Relaxed structures: Pm-3m LaB6(111) on Fm-3m BaF2(111)

4 cells of LaB6(111) on 7 of BaF2(111), with [1-10] along [2-31]; the film is strained by −1.8% and −1.8% in the plane and +1.6% along its normal. The learned potential PET-MAD placed the film on the substrate, for up to three pairs of terminations. DFT then relaxed up to 6 Å on each side of the interface, with the rest of the substrate held and the rest of the film rigid, and the same atoms of each slab alone.

The interface (120 B, 42 Ba, 84 F and 20 La atoms), relaxed in r2SCAN+rVV10:
266
Lattice="-2.1762 11.3079 0 -8.7048 -7.5386 0 0 0 46.08" pbc="T T F"
F -6.528 -3.771 7
F -8.704 -0.002 7
F -4.352 -0.002 7
F -6.528 3.768 7
F -2.176 3.768 7
F -4.352 7.537 7
F -2.176 11.306 7
Ba -8.708 -2.518 7.825
Ba -4.355 -2.518 7.825
Ba -6.532 1.251 7.825
Ba -2.179 1.251 7.825
Ba -8.708 5.02 7.825
Ba -4.355 5.02 7.825
Ba -2.179 8.79 7.825
F -8.706 -5.029 8.733
F -6.529 -1.26 8.733
F -2.177 -1.26 8.733
F -8.706 2.509 8.733
F -4.353 2.509 8.733
F -6.529 6.278 8.733
F -2.177 6.278 8.733
F -8.704 -2.511 10.469
F -4.352 -2.511 10.469
F -6.528 1.258 10.469
F -2.175 1.258 10.469
F -8.704 5.028 10.469
F -4.352 5.028 10.469
F -2.175 8.797 10.469
Ba -8.709 -5.026 11.379
Ba -6.533 -1.257 11.379
Ba -2.181 -1.257 11.379
Ba -8.709 2.512 11.379
Ba -4.357 2.512 11.379
Ba -6.533 6.282 11.379
Ba -2.181 6.282 11.379
F -6.529 -3.769 12.28
F -8.705 0 12.28
F -4.352 0 12.28
F 0 0 12.28
F -6.529 3.769 12.28
F -2.176 3.769 12.28
F -4.352 7.539 12.28
F -8.705 -5.026 14.057
F -6.529 -1.256 14.057
F -2.176 -1.256 14.057
F -8.705 2.513 14.057
F -4.352 2.513 14.057
F -6.529 6.282 14.057
F -2.176 6.282 14.057
Ba -6.529 -3.769 14.946
Ba -8.705 0 14.946
Ba -4.352 0 14.946
Ba 0 0 14.946
Ba -6.529 3.769 14.946
Ba -2.176 3.769 14.946
Ba -4.352 7.539 14.946
F -8.705 -2.513 15.834
F -4.352 -2.513 15.834
F -6.529 1.256 15.834
F -2.176 1.256 15.834
F -8.705 5.026 15.834
F -4.352 5.026 15.834
F -2.176 8.795 15.834
F -6.529 -3.769 17.611
F -8.705 0 17.611
F -4.352 0 17.611
F 0 0 17.611
F -6.529 3.769 17.611
F -2.176 3.769 17.611
F -4.352 7.539 17.611
Ba -8.705 -2.513 18.499
Ba -4.352 -2.513 18.499
Ba -6.529 1.256 18.499
Ba -2.176 1.256 18.499
Ba -8.705 5.026 18.499
Ba -4.352 5.026 18.499
Ba -2.176 8.795 18.499
F -8.705 -5.026 19.388
F -6.529 -1.256 19.388
F -2.176 -1.256 19.388
F -8.705 2.513 19.388
F -4.352 2.513 19.388
F -6.529 6.282 19.388
F -2.176 6.282 19.388
F -8.705 -2.513 21.165
F -4.352 -2.513 21.165
F -6.529 1.256 21.165
F -2.176 1.256 21.165
F -8.705 5.026 21.165
F -4.352 5.026 21.165
F -2.176 8.795 21.165
Ba -8.732 -5.004 22.017
Ba -6.522 -1.262 22.043
Ba -8.699 2.449 22.026
Ba -6.531 6.28 22.019
Ba -2.176 -1.287 22.071
Ba -4.309 2.534 22.094
Ba -2.212 6.352 22.17
F -8.691 -7.525 22.832
F -6.576 -3.76 22.927
F -6.498 3.767 22.872
F -4.448 7.544 22.903
F -8.598 -0.096 22.988
F -4.388 -0.024 22.998
F -2.119 3.817 23.088
F -2.122 8.24 24.304
F -8.427 2.503 24.635
F -8.843 -5.039 24.704
F -6.584 6.488 24.662
F -2.304 -1.235 24.764
F -4.271 2.288 24.82
F -6.667 -1.28 24.906
F -4.045 5.116 24.869
Ba -10.732 3.575 25.361
Ba -6.383 3.981 25.439
Ba -6.638 -3.905 25.501
Ba -4.309 7.55 25.599
Ba -4.43 -0.13 25.671
Ba -8.684 0.229 25.706
Ba -2.255 3.53 25.809
F -8.68 4.965 25.963
F -1.854 6.09 26.602
F -4.628 -2.757 26.692
F -1.678 1.012 26.724
F -6.406 1.646 26.682
F -2.396 8.962 26.873
B -1.886 9.169 28.37
B -7.862 -4.523 28.611
B -9.38 -3.99 28.639
B -8.165 -2.939 28.593
B -9.317 2.703 28.616
B -4.617 4.875 28.569
B -6.142 5.403 28.59
B -4.92 6.456 28.633
B -3.844 0.81 28.747
B -9.012 1.144 28.69
B -3.536 -0.754 28.756
B -5.043 -0.236 28.763
La -0.942 0.609 29.038
La -6.365 2.359 29.031
La -1.951 6.22 29.031
La -5.153 -3.16 29.05
B -3.698 3.841 29.443
B -7.517 5.135 29.434
B -6.956 -5.583 29.452
B -2.594 -1.836 29.489
B -7.735 -1.627 29.465
B -6.456 -0.492 29.49
B -8.09 0.082 29.504
B -3.365 2.158 29.483
B -2.054 3.285 29.472
B -8.841 4.01 29.46
B -4.45 7.777 29.477
B -3.135 8.922 29.452
B -6.749 -1.46 30.93
B -8.399 -0.892 30.935
B -2.386 2.341 30.933
B -4.042 2.909 30.914
B -2.722 4.054 30.915
B -7.826 4.202 30.91
B -9.476 4.78 30.912
B -8.146 5.919 30.905
B -3.442 7.97 30.913
B -5.095 8.533 30.942
B -3.775 9.681 30.918
B -7.083 0.248 30.958
La -8.478 -3.831 31.469
La -4.136 -0.057 31.525
La -9.55 1.839 31.458
La -5.225 5.581 31.464
B -8.578 -6.77 31.94
B -5.542 -4.16 31.935
B -5.874 -2.442 31.938
B -1.194 -0.383 31.938
B -1.529 1.34 31.942
B -5.319 2.646 31.936
B -6.974 3.217 31.938
B -2.291 5.273 31.944
B -2.608 6.986 31.946
B -4.214 -3.014 31.951
B -9.672 -1.136 31.954
B -6.644 1.494 31.953
B -6.209 -3.397 33.376
B -4.89 -2.255 33.378
B -1.857 0.378 33.376
B -0.534 1.517 33.379
B -5.648 1.693 33.38
B -7.3 2.268 33.38
B -5.977 3.404 33.377
B -1.303 5.454 33.383
B -2.949 6.033 33.381
B -1.624 7.169 33.382
B -6.74 7.336 33.378
B -2.383 11.113 33.375
La -7.397 -0.691 33.893
La -3.045 3.079 33.893
La -8.485 4.963 33.893
La -4.133 8.732 33.893
B -8.808 -4.786 34.387
B -7.498 -3.636 34.388
B -9.149 -3.075 34.388
B -4.455 -1.017 34.387
B -3.146 0.134 34.388
B -4.797 0.694 34.388
B -9.896 0.868 34.387
B -8.586 2.018 34.388
B -10.237 2.579 34.388
B -5.544 4.637 34.387
B -4.234 5.787 34.388
B -5.885 6.348 34.388
B -7.827 -4.589 35.831
B -8.159 -2.88 35.83
B -3.475 -0.82 35.831
B -5.121 -0.252 35.831
B -3.806 0.889 35.83
B -8.915 1.065 35.831
B -9.247 2.774 35.83
B -0.768 3.518 35.831
B -4.563 4.834 35.831
B -6.209 5.402 35.831
B -4.894 6.543 35.83
B -1.856 9.171 35.831
La -5.218 -3.206 36.295
La -0.866 0.563 36.295
La -6.306 2.448 36.295
La -1.954 6.217 36.295
B -6.96 -5.591 36.831
B -2.607 -1.821 36.831
B -7.723 -1.628 36.827
B -6.422 -0.502 36.829
B -8.048 0.063 36.831
B -3.37 2.142 36.827
B -2.07 3.267 36.829
B -3.696 3.833 36.831
B -8.811 4.026 36.827
B -7.51 5.152 36.829
B -4.458 7.796 36.827
B -3.158 8.921 36.829
B -6.752 -1.433 38.307
B -8.363 -0.876 38.309
B -7.077 0.237 38.312
B -2.399 2.336 38.307
B -4.01 2.893 38.309
B -2.724 4.007 38.312
B -7.84 4.221 38.307
B -9.451 4.778 38.309
B -8.165 5.891 38.312
B -3.487 7.99 38.307
B -5.098 8.547 38.309
B -3.813 9.661 38.312
La -8.491 -3.831 38.661
La -4.138 -0.062 38.661
La -9.579 1.823 38.661
La -5.226 5.592 38.661
B -8.664 -6.8 39.088
B -5.524 -4.077 39.087
B -4.312 -3.031 39.088
B -5.826 -2.505 39.082
B -9.752 -1.146 39.088
B -1.171 -0.307 39.087
B -1.474 1.264 39.082
B -6.612 1.577 39.087
B -5.4 2.623 39.088
B -6.914 3.149 39.082
B -2.259 5.347 39.087
B -2.562 6.918 39.082

The strained slab of Pm-3m LaB6(111) alone (120 B and 20 La atoms), relaxed in r2SCAN+rVV10:
140
Lattice="-2.1762 11.3079 0 -8.7048 -7.5386 0 0 0 24" pbc="T T F"
B -7.876 -4.524 6.753
B -8.178 -2.946 6.755
B -3.523 -0.755 6.753
B -5.041 -0.229 6.753
B -3.826 0.823 6.755
B -8.964 1.13 6.753
B -9.266 2.708 6.755
B -0.689 3.541 6.753
B -4.611 4.899 6.753
B -6.129 5.425 6.753
B -4.914 6.477 6.755
B -1.777 9.194 6.753
La -5.219 -3.197 7.225
La -0.867 0.573 7.225
La -6.307 2.457 7.225
La -1.955 6.226 7.225
B -6.959 -5.581 7.585
B -2.607 -1.812 7.585
B -7.721 -1.625 7.587
B -6.415 -0.492 7.585
B -8.047 0.073 7.585
B -3.368 2.144 7.587
B -2.062 3.277 7.585
B -3.695 3.842 7.585
B -8.809 4.028 7.587
B -7.503 5.162 7.585
B -4.456 7.798 7.587
B -3.15 8.931 7.585
B -6.733 -1.443 9.042
B -8.385 -0.873 9.042
B -7.065 0.272 9.043
B -2.381 2.326 9.042
B -4.032 2.897 9.042
B -2.713 4.041 9.043
B -7.821 4.211 9.042
B -9.473 4.781 9.042
B -8.153 5.926 9.043
B -3.469 7.98 9.042
B -5.12 8.551 9.042
B -3.801 9.695 9.043
La -8.483 -3.824 9.598
La -4.13 -0.055 9.598
La -9.571 1.83 9.598
La -5.219 5.599 9.598
B -8.576 -6.774 10.062
B -5.551 -4.152 10.062
B -4.224 -3.005 10.062
B -5.88 -2.429 10.062
B -9.664 -1.12 10.062
B -1.199 -0.382 10.062
B -1.528 1.34 10.062
B -6.639 1.502 10.062
B -5.312 2.649 10.062
B -6.968 3.225 10.062
B -2.287 5.272 10.062
B -2.616 6.994 10.062
B -6.21 -3.386 11.497
B -4.887 -2.247 11.497
B -1.857 0.384 11.497
B -0.534 1.522 11.497
B -5.649 1.692 11.496
B -7.298 2.268 11.497
B -5.975 3.407 11.497
B -1.296 5.462 11.496
B -2.946 6.038 11.497
B -1.623 7.176 11.497
B -6.737 7.346 11.496
B -2.385 11.116 11.496
La -7.396 -0.685 12.009
La -3.043 3.084 12.009
La -8.484 4.969 12.009
La -4.131 8.738 12.009
B -8.806 -4.78 12.504
B -7.497 -3.63 12.504
B -9.148 -3.07 12.504
B -4.454 -1.011 12.504
B -3.144 0.139 12.504
B -4.795 0.699 12.504
B -9.894 0.873 12.504
B -8.585 2.024 12.504
B -10.236 2.584 12.504
B -5.542 4.643 12.504
B -4.232 5.793 12.504
B -5.883 6.353 12.504
B -7.826 -4.584 13.948
B -8.157 -2.874 13.946
B -3.473 -0.814 13.948
B -5.119 -0.246 13.947
B -3.804 0.895 13.946
B -8.914 1.07 13.948
B -9.245 2.779 13.946
B -0.767 3.523 13.947
B -4.561 4.84 13.948
B -6.207 5.408 13.947
B -4.893 6.549 13.946
B -1.855 9.177 13.947
La -5.217 -3.201 14.412
La -0.864 0.568 14.412
La -6.305 2.453 14.412
La -1.952 6.222 14.412
B -6.958 -5.585 14.947
B -2.606 -1.816 14.947
B -7.721 -1.622 14.944
B -6.421 -0.497 14.946
B -8.046 0.069 14.947
B -3.368 2.147 14.944
B -2.068 3.272 14.946
B -3.694 3.838 14.947
B -8.809 4.032 14.944
B -7.509 5.157 14.946
B -4.457 7.801 14.944
B -3.156 8.926 14.946
B -6.75 -1.428 16.423
B -8.361 -0.871 16.425
B -7.075 0.243 16.428
B -2.398 2.341 16.423
B -4.008 2.899 16.425
B -2.723 4.012 16.428
B -7.838 4.226 16.423
B -9.449 4.783 16.425
B -8.163 5.897 16.428
B -3.486 7.996 16.423
B -5.097 8.553 16.425
B -3.811 9.666 16.428
La -8.489 -3.826 16.778
La -4.137 -0.056 16.778
La -9.577 1.828 16.778
La -5.225 5.598 16.778
B -8.663 -6.795 17.205
B -5.522 -4.071 17.203
B -4.31 -3.026 17.205
B -5.825 -2.499 17.198
B -9.751 -1.141 17.205
B -1.17 -0.302 17.203
B -1.472 1.27 17.198
B -6.61 1.583 17.203
B -5.398 2.628 17.205
B -6.913 3.155 17.198
B -2.258 5.352 17.203
B -2.56 6.924 17.198
